Relaxed point defects in Y2IrGa8 (P4/mmm)

Each is one defect in a periodic cell, named by the atoms that it adds and removes. Nearby atoms may have rearranged, and its site needn't be the most stable one. Unless it was free, the lattice is the bulk crystal's, which may come from another functional.

One Y vacancy (Ga40Ir5Y9), relaxed in r2SCAN:
54
Lattice="-4.2892 -8.5785 0 -8.5785 4.2892 0 0 8.5785 -11.06" pbc="T T T"
Ir -8.581 4.281 -11.042
Ir -4.278 4.294 -11.045
Ir -8.579 8.575 -11.039
Ga -8.581 2.141 -9.707
Ga -6.421 4.261 -9.708
Ga -2.141 4.288 -9.699
Ga -8.604 6.424 -9.706
Ga -4.269 6.451 -9.713
Ga -6.436 8.598 -9.711
Ga -6.35 0.009 -9.637
Ga -4.275 2.062 -9.634
Ga -10.813 4.265 -9.632
Ga -8.597 10.82 -9.627
Y -8.591 0.008 -7.659
Ga -6.322 2.032 -7.721
Ga -2.256 2.04 -7.721
Ga -10.84 2.265 -7.72
Y -8.562 4.283 -7.66
Y -4.286 4.306 -7.66
Ga -6.436 6.437 -7.686
Ga -2.035 6.55 -7.717
Y -8.577 8.572 -7.661
Ga -4.287 -2.005 -5.699
Ga -6.296 -0.004 -5.701
Ga -2.28 0.014 -5.698
Ga -4.284 2.015 -5.695
Ga -2.144 4.275 -5.552
Ga -10.72 -0.027 -5.532
Ga -8.583 2.148 -5.547
Ga -6.434 4.304 -5.531
Ga -8.554 6.434 -5.534
Ga -4.313 6.435 -5.534
Y -4.298 -4.279 -3.424
Ga -10.718 -2.147 -3.356
Y -8.565 0.01 -3.426
Y -4.29 -0.001 -3.412
Ga -2.132 2.141 -3.354
Y -8.587 4.28 -3.417
Y -4.28 4.275 -3.425
Ga -6.44 -2.145 -3.344
Ga -10.721 2.135 -3.349
Ga -6.428 2.152 -3.348
Ga -4.29 2.148 -1.353
Ga -4.282 -6.419 -1.333
Ga -10.708 -4.277 -1.331
Ga -6.434 -4.282 -1.334
Ga -4.282 -2.152 -1.35
Ga -8.578 -2.148 -1.343
Ga -10.719 -0.001 -1.347
Ga -6.441 0.002 -1.348
Ga -2.153 0.005 -1.338
Ga -8.575 2.126 -1.319
Ir -8.582 4.293 -0.057
Ir -4.289 0.004 -0.01
